Relaxed structures: I41md NbP(001) on Im-3m Nb(100)

1 cell of NbP(001) on 1 of Nb(100), with [100] along [001]; the film is strained by −1.2% and −1.2% in the plane and +1.2% along its normal. The learned potential PET-MAD placed the film on the substrate, for up to three pairs of terminations. DFT then relaxed up to 6 Å on each side of the interface, with the rest of the substrate held and the rest of the film rigid, and the same atoms of each slab alone.

The strained slab of I41md NbP(001) alone (5 Nb and 5 P atoms), relaxed in r2SCAN+rVV10:
10
Lattice="3.2942 0 0 0 3.2942 0 0 0 25.6" pbc="T T F"
Nb 1.688 1.663 6.578
P 0.041 0.016 7.427
Nb 0.042 1.663 9.344
P 1.689 0.016 10.324
Nb 0.042 0.016 12.234
P 1.691 1.664 13.2
Nb 1.696 0.016 15.098
P 0.047 1.661 16.083
Nb 1.698 1.659 18.025
P 0.049 0.012 18.942
